Relaxed point defects in Pb3F4Br2 (I4/mmm)

Each is one defect in a periodic cell, named by the atoms that it adds and removes. Nearby atoms may have rearranged, and its site needn't be the most stable one. Unless it was free, the lattice is the bulk crystal's, which may come from another functional.

Bi in place of one Pb atom (BiBr18F36Pb26, charge +1), loosely relaxed in r2SCAN+rVV10:
81
Lattice="12.4884 0 0 0 12.4884 0 6.2442 6.2442 10.5263" pbc="T T T"
Pb 4.169 0.011 0.003
Pb 8.318 0.011 0
Bi 12.49 0.007 0.007
Pb 4.159 4.164 0.007
Pb 8.33 4.166 0.003
Pb 12.489 4.179 0.007
Pb 0.001 8.328 0.002
Pb 4.16 8.335 -0.001
F 12.545 1.95 1.355
F 12.496 6.253 1.439
F 12.425 10.545 1.354
F 1.947 12.429 1.353
F 6.247 12.502 1.44
F 10.54 12.544 1.359
F 4.133 2.074 1.467
F 8.333 2.08 1.48
F 2.074 4.163 1.48
F 6.245 4.159 1.462
F 10.42 4.153 1.462
F 8.332 6.249 1.469
F 4.157 6.251 1.464
F 6.248 8.33 1.467
F 10.419 8.327 1.469
F 2.074 8.356 1.464
F 4.17 10.421 1.472
F 8.342 10.425 1.458
Pb 6.25 2.094 2.925
Pb 2.086 6.256 2.923
Pb 6.249 6.257 2.927
Pb 10.404 6.256 2.926
Pb 6.248 10.41 2.92
Pb 10.419 10.408 2.948
Pb 2.086 2.116 2.97
Pb 10.395 2.097 2.961
Pb 2.109 10.419 2.961
Br 4.158 4.167 4.135
Br 8.33 4.162 4.133
Br 12.498 4.161 4.115
Br 4.162 8.34 4.136
Br 8.336 8.338 4.139
Br 12.477 8.344 4.117
Br 4.155 12.494 4.119
Br 8.33 12.496 4.12
Br 12.495 12.5 4.129
Br 6.243 6.257 6.4
Br 10.398 6.259 6.416
Br 14.575 6.251 6.419
Br 6.249 10.408 6.411
Br 10.395 10.402 6.398
Br 14.581 10.412 6.398
Br 6.24 14.582 6.416
Br 10.399 14.587 6.398
Br 14.569 14.581 6.392
Pb 8.332 8.323 7.582
Pb 12.49 8.337 7.608
Pb 16.65 8.338 7.582
Pb 8.327 12.495 7.61
Pb 12.489 12.497 7.603
Pb 16.645 12.496 7.608
Pb 8.326 16.636 7.573
Pb 12.491 16.656 7.604
Pb 16.636 16.654 7.569
F 12.487 6.246 9.093
F 10.409 8.322 9.064
F 14.577 8.324 9.073
F 8.312 10.408 9.071
F 12.487 10.416 9.063
F 16.662 10.415 9.062
F 6.239 12.495 9.093
F 10.404 12.495 9.065
F 14.575 12.497 9.068
F 8.316 14.582 9.062
F 12.488 14.593 9.067
F 16.663 14.6 9.066
F 10.379 16.671 9.064
F 14.576 16.673 9.059
F 16.779 6.228 9.167
F 8.193 6.306 9.174
F 6.205 8.207 9.171
F 6.28 16.794 9.167
Pb 14.576 14.582 10.522

Bi in place of one Pb atom (BiBr18F36Pb26, charge -1), loosely relaxed in r2SCAN+rVV10:
81
Lattice="12.4884 0 0 0 12.4884 0 6.2442 6.2442 10.5263" pbc="T T T"
Pb 4.097 0.031 0.042
Pb 0.032 4.217 0.006
Pb 4.17 4.208 0.038
Pb 4.159 8.362 0.045
Pb 12.479 8.416 0.012
Pb 8.304 12.458 0.022
F 10.484 10.706 0.217
Bi 11.998 12.507 0.265
F 8.224 2.119 1.436
F 12.76 2.126 1.393
F 10.431 4.181 1.414
F 4.165 2.129 1.492
F 2.113 4.248 1.49
F 6.248 4.2 1.48
F 4.174 6.285 1.482
F 8.309 6.259 1.459
F 12.51 6.282 1.474
F 10.386 8.236 1.504
F 6.244 8.348 1.481
F 2.088 8.39 1.489
F 4.178 10.437 1.505
F 8.158 10.405 1.501
F 12.637 10.575 1.546
F 6.25 12.514 1.483
F 2.107 12.533 1.561
Pb 10.462 1.878 2.693
Pb 10.361 10.315 2.75
Pb 2.125 2.107 2.969
Pb 6.279 2.122 2.958
Pb 10.415 6.156 2.964
Pb 2.055 6.279 2.966
Pb 6.273 6.259 2.97
Pb 6.222 10.426 2.981
Pb 2.107 10.483 2.991
Br 8.318 4.187 4.132
Br 12.513 4.188 4.124
Br 8.351 8.36 4.14
Br 12.459 8.38 4.107
Br 8.389 12.514 4.063
Br 12.465 12.545 4.137
Br 4.189 4.23 4.171
Br 4.171 8.344 4.169
Br 4.189 12.53 4.187
Br 6.237 6.289 6.427
Br 10.421 6.311 6.39
Br 14.573 6.292 6.437
Br 10.398 10.436 6.435
Br 6.277 10.454 6.428
Br 14.543 10.453 6.411
Br 6.247 14.591 6.389
Br 10.406 14.598 6.43
Br 14.577 14.612 6.437
Pb 12.489 8.351 7.623
Pb 16.674 8.401 7.588
Pb 8.358 12.548 7.612
Pb 12.459 12.536 7.589
Pb 16.663 12.52 7.588
Pb 8.319 16.726 7.636
Pb 12.46 16.685 7.589
Pb 8.318 8.301 7.689
Pb 16.686 16.654 7.719
F 8.42 6.275 9.012
F 16.659 14.549 9.049
F 6.293 16.589 8.97
F 12.504 6.289 9.117
F 16.695 6.412 9.067
F 14.563 8.343 9.082
F 10.401 8.356 9.108
F 12.491 10.448 9.082
F 8.33 10.455 9.099
F 16.655 10.463 9.055
F 10.401 12.527 9.099
F 14.559 12.524 9.071
F 6.245 12.581 9.094
F 8.314 14.586 9.117
F 12.488 14.597 9.09
F 10.418 16.692 9.102
F 14.468 16.695 9.061
F 6.14 8.324 9.177
Pb 14.571 10.436 10.522
Pb 14.569 14.599 10.522

Bi in place of one Pb atom (BiBr18F36Pb26, charge -3), loosely relaxed in r2SCAN+rVV10:
81
Lattice="12.4884 0 0 0 12.4884 0 6.2442 6.2442 10.5263" pbc="T T T"
Pb 8.401 0.034 0.015
Pb 4.174 4.219 0.044
Pb 8.302 4.22 0.033
Pb 8.306 8.347 0.023
Pb 4.126 8.406 0.014
Pb 4.237 12.433 0.006
Pb 12.392 4.29 0.069
F 2.163 10.593 0.128
Bi 0.879 0.379 0.294
F 12.29 2.143 1.431
F 8.313 2.124 1.496
F 4.338 2.158 1.506
F 2.105 4.246 1.489
F 6.241 4.221 1.509
F 10.355 4.215 1.509
F 4.202 6.265 1.484
F 8.299 6.274 1.483
F 12.454 6.333 1.525
F 2.064 8.208 1.472
F 6.254 8.333 1.496
F 10.358 8.304 1.481
F 4.421 10.412 1.5
F 8.303 10.427 1.483
F 6.322 12.541 1.531
F 12.257 10.223 1.567
F 10.27 12.511 1.605
Pb 1.941 10.588 2.521
Pb 2.173 2.006 2.744
Pb 6.274 2.11 2.978
Pb 10.386 2.06 2.962
Pb 2.071 6.28 2.974
Pb 6.229 6.304 2.994
Pb 10.421 6.325 3.025
Pb 6.27 10.408 3.014
Pb 10.366 10.447 2.966
Br 4.11 12.516 4.049
Br 12.492 4.16 4.075
Br 4.152 8.362 4.104
Br 4.204 4.22 4.16
Br 8.312 4.213 4.176
Br 8.305 8.317 4.18
Br 12.518 8.383 4.157
Br 8.31 12.524 4.22
Br 12.46 12.523 4.165
Br 10.514 6.274 6.316
Br 14.523 6.256 6.343
Br 6.18 10.468 6.412
Br 14.539 10.485 6.418
Br 6.201 14.538 6.357
Br 10.434 14.57 6.397
Br 14.555 14.58 6.404
Br 6.252 6.302 6.507
Br 10.381 10.396 6.482
Pb 12.506 16.673 7.543
Pb 12.4 8.331 7.557
Pb 16.548 8.309 7.564
Pb 8.292 12.437 7.582
Pb 12.462 12.503 7.602
Pb 16.611 12.524 7.589
Pb 16.673 16.728 7.636
Pb 8.305 16.552 7.654
Pb 8.117 8.259 8.177
F 8.806 6.035 8.757
F 6.211 16.552 8.915
F 12.502 6.28 9.04
F 16.511 6.274 8.953
F 6.219 12.531 9.042
F 8.343 14.477 9.03
F 10.534 8.335 9.128
F 14.591 8.381 9.098
F 5.801 8.665 9.064
F 12.47 10.474 9.103
F 10.407 12.516 9.092
F 14.505 12.537 9.101
F 12.481 14.547 9.093
F 16.621 14.594 9.096
F 10.636 16.609 9.051
F 14.544 16.682 9.088
F 8.282 10.588 9.173
F 16.573 10.694 9.174
Pb 6.251 14.677 10.502

Bi in place of one Pb atom (BiBr18F36Pb26, charge -2, atomic moments summing to 0.7 μB), loosely relaxed in r2SCAN+rVV10:
81
Lattice="12.4884 0 0 0 12.4884 0 6.2442 6.2442 10.5263" pbc="T T T"
Pb 4.07 0.029 0.036
Pb 8.269 0.034 0.013
Pb 0.019 4.194 0.001
Pb 4.162 4.201 0.031
Pb 4.176 8.345 0.031
Pb 0.02 8.39 0.029
Pb 8.347 8.383 0.033
Bi 11.762 12.67 0.433
F 10.403 4.194 1.447
F 4.163 2.121 1.503
F 8.198 2.144 1.478
F 12.701 2.107 1.493
F 2.104 4.216 1.488
F 6.241 4.188 1.479
F 4.2 6.272 1.474
F 8.297 6.28 1.461
F 12.508 6.263 1.501
F 10.416 8.244 1.484
F 2.131 8.291 1.488
F 6.258 8.359 1.491
F 4.166 10.422 1.499
F 8.183 10.448 1.496
F 6.223 12.535 1.495
F 12.69 10.234 1.587
F 2.16 12.514 1.617
Pb 10.482 10.511 2.682
Pb 10.343 2.001 2.786
Pb 2.119 2.082 3.001
Pb 6.222 2.136 2.982
Pb 2.057 6.256 2.984
Pb 6.272 6.267 2.98
Pb 10.426 6.256 2.966
Pb 6.252 10.423 2.971
Pb 2.111 10.451 2.974
Br 8.304 4.198 4.14
Br 12.496 4.177 4.13
Br 8.333 8.355 4.12
Br 8.381 12.517 4.076
Br 4.19 4.216 4.18
Br 4.185 8.326 4.166
Br 12.476 8.34 4.156
Br 4.192 12.53 4.205
Br 12.5 12.528 4.181
Br 6.231 6.271 6.436
Br 10.427 6.294 6.377
Br 14.548 6.273 6.415
Br 10.412 10.448 6.427
Br 14.544 10.448 6.413
Br 6.283 10.48 6.36
Br 6.257 14.577 6.414
Br 10.409 14.584 6.419
Br 14.581 14.618 6.448
Pb 12.474 8.346 7.6
Pb 16.681 8.41 7.569
Pb 8.348 12.538 7.609
Pb 12.478 12.538 7.594
Pb 16.671 12.53 7.584
Pb 8.319 16.736 7.644
Pb 12.467 16.688 7.573
Pb 8.295 8.311 7.651
Pb 16.702 16.695 7.944
F 16.518 6.419 8.922
F 8.422 6.288 8.996
F 6.247 8.515 8.959
F 6.389 16.58 9.016
F 12.468 6.3 9.094
F 10.404 8.359 9.113
F 14.511 8.376 9.089
F 8.329 10.467 9.108
F 12.488 10.46 9.09
F 16.646 10.467 9.061
F 6.257 12.477 9.063
F 10.414 12.518 9.102
F 14.552 12.528 9.083
F 16.656 14.469 9.081
F 8.357 14.556 9.105
F 12.494 14.582 9.088
F 10.414 16.688 9.1
F 14.395 16.702 9.074
Pb 14.564 10.459 10.52
F 16.693 16.881 10.498

Bi in place of one Pb atom (BiBr18F36Pb26, atomic moments summing to 0.6 μB), relaxed in r2SCAN+rVV10:
81
Lattice="12.4884 0 0 0 12.4884 0 6.2442 6.2442 10.5263" pbc="T T T"
Pb 4.116 0.031 0.014
Pb 4.171 4.191 0.008
Pb 4.157 8.346 0.02
Pb 8.315 8.347 0.007
Pb 12.489 8.39 0.023
Pb 8.305 12.433 0.015
Bi 12.227 12.51 0.198
F 10.441 11.062 0.59
F 12.674 2.201 1.439
F 12.783 10.54 1.393
F 1.985 12.617 1.423
F 4.169 2.118 1.474
F 8.312 2.111 1.455
F 2.112 4.242 1.465
F 6.254 4.182 1.462
F 10.432 4.18 1.459
F 4.179 6.264 1.482
F 8.337 6.253 1.467
F 12.482 6.272 1.478
F 2.092 8.311 1.492
F 6.222 8.302 1.482
F 10.388 8.294 1.507
F 4.143 10.429 1.482
F 8.107 10.375 1.505
F 6.229 12.512 1.474
Pb 2.118 2.129 2.947
Pb 6.267 2.101 2.927
Pb 10.453 2.133 2.87
Pb 2.087 6.268 2.948
Pb 6.25 6.25 2.946
Pb 10.322 10.292 2.908
Pb 10.406 6.223 2.956
Pb 2.109 10.446 2.983
Pb 6.194 10.419 2.972
Br 8.383 12.509 4.047
Br 8.358 4.149 4.129
Br 12.469 4.164 4.141
Br 12.48 8.379 4.111
Br 12.46 12.506 4.068
Br 4.185 4.202 4.161
Br 4.155 8.321 4.166
Br 8.323 8.349 4.151
Br 4.158 12.534 4.158
Br 6.246 6.269 6.408
Br 10.413 6.281 6.407
Br 14.576 6.273 6.434
Br 6.26 10.445 6.432
Br 10.402 10.43 6.417
Br 14.559 10.435 6.403
Br 6.244 14.597 6.402
Br 10.407 14.586 6.401
Br 14.562 14.593 6.42
Pb 12.497 8.345 7.608
Pb 16.661 8.367 7.597
Pb 8.339 12.532 7.599
Pb 12.472 12.516 7.584
Pb 16.652 12.527 7.601
Pb 8.307 16.719 7.643
Pb 12.464 16.672 7.596
Pb 16.679 16.653 7.635
Pb 8.316 8.307 7.658
F 8.357 6.271 9.046
F 12.51 6.257 9.114
F 16.754 6.391 9.099
F 10.412 8.34 9.088
F 14.568 8.331 9.065
F 8.331 10.446 9.076
F 12.498 10.437 9.066
F 16.661 10.436 9.064
F 10.403 12.518 9.079
F 14.562 12.513 9.068
F 6.251 12.573 9.076
F 8.3 14.609 9.102
F 12.486 14.596 9.082
F 16.649 14.588 9.066
F 6.206 16.708 9.086
F 10.406 16.683 9.08
F 14.533 16.695 9.08
F 6.241 8.258 9.206
Pb 14.572 10.42 10.517
Pb 6.281 10.468 10.517
